Relaxed structures from a DFT study of the reaction Ru(cymene)(chd)* → Ru(cyclo[C(CH(CH3)2)CHCHC(CH2)CHCH])(chd)* + H* on Ru(0001) precovered with 5.0 H per nm²

They can include metastable forms and reference structures, such as a clean host or a free molecule. Learned potentials proposed many of the starting structures, and made any amorphous part.

A slab (H8Ru100), relaxed in rev-vdW-DF2 with the first 50 atoms held:
108
Lattice="13.5531 0 0 -6.7765 11.7373 0 0 0 27.5" pbc="T T F"
Ru 0 1.565 6
Ru 2.711 1.565 6
Ru 5.421 1.565 6
Ru 8.132 1.565 6
Ru 10.842 1.565 6
Ru -1.355 3.912 6
Ru 1.355 3.912 6
Ru 4.066 3.912 6
Ru 6.777 3.912 6
Ru 9.487 3.912 6
Ru -2.711 6.26 6
Ru 0 6.26 6
Ru 2.711 6.26 6
Ru 5.421 6.26 6
Ru 8.132 6.26 6
Ru -4.066 8.607 6
Ru -1.355 8.607 6
Ru 1.355 8.607 6
Ru 4.066 8.607 6
Ru 6.776 8.607 6
Ru -5.421 10.955 6
Ru -2.711 10.955 6
Ru 0 10.955 6
Ru 2.711 10.955 6
Ru 5.421 10.955 6
Ru 1.355 0.782 8.138
Ru 4.066 0.782 8.138
Ru 6.777 0.782 8.138
Ru 9.487 0.782 8.138
Ru 12.198 0.782 8.138
Ru 0 3.13 8.138
Ru 2.711 3.13 8.138
Ru 5.421 3.13 8.138
Ru 8.132 3.13 8.138
Ru 10.843 3.13 8.138
Ru -1.355 5.477 8.138
Ru 1.355 5.477 8.138
Ru 4.066 5.477 8.138
Ru 6.777 5.477 8.138
Ru 9.487 5.477 8.138
Ru -2.711 7.825 8.138
Ru 0 7.825 8.138
Ru 2.711 7.825 8.138
Ru 5.421 7.825 8.138
Ru 8.132 7.825 8.138
Ru -4.066 10.172 8.138
Ru -1.355 10.172 8.138
Ru 1.355 10.172 8.138
Ru 4.066 10.172 8.138
Ru 6.777 10.172 8.138
Ru 0.003 1.565 10.283
Ru 2.71 1.567 10.253
Ru 5.415 1.565 10.27
Ru 8.139 1.564 10.266
Ru 10.848 1.565 10.257
Ru -1.351 3.912 10.282
Ru 1.356 3.913 10.265
Ru 4.063 3.913 10.268
Ru 6.777 3.907 10.265
Ru 9.485 3.913 10.266
Ru -2.709 6.253 10.267
Ru 0.005 6.267 10.265
Ru 2.71 6.258 10.276
Ru 5.418 6.262 10.273
Ru 8.128 6.266 10.264
Ru -4.062 8.61 10.264
Ru -1.354 8.605 10.271
Ru 1.356 8.601 10.267
Ru 4.062 8.611 10.265
Ru 6.777 8.603 10.264
Ru -5.425 10.956 10.268
Ru -2.712 10.954 10.278
Ru 0.003 10.955 10.278
Ru 2.712 10.955 10.277
Ru 5.423 10.953 10.268
Ru 4.052 0.804 12.349
Ru 2.711 3.129 12.325
Ru 1.351 5.474 12.332
Ru 4.045 5.475 12.334
Ru 9.493 5.489 12.344
Ru -2.713 7.814 12.349
Ru 0.01 7.826 12.333
Ru 2.716 7.822 12.332
Ru 5.406 7.835 12.346
Ru 8.141 7.826 12.345
Ru 4.064 10.162 12.336
Ru 6.781 10.162 12.35
Ru 1.391 0.779 12.351
Ru 6.777 0.786 12.37
Ru 9.494 0.785 12.35
Ru 12.188 0.768 12.374
Ru 0.033 3.145 12.359
Ru 5.405 3.133 12.358
Ru 8.136 3.125 12.357
Ru 10.823 3.127 12.369
Ru -1.333 5.501 12.354
Ru 6.779 5.479 12.371
Ru 1.377 10.142 12.354
Ru -4.086 10.164 12.35
Ru -1.354 10.155 12.376
H 5.425 0.028 13.416
H 8.152 0.003 13.418
H 12.175 2.336 13.411
H 6.762 3.914 13.433
H -2.72 4.71 13.417
H 6.772 7.045 13.428
H -2.713 9.358 13.429
H 6.781 11.718 13.416
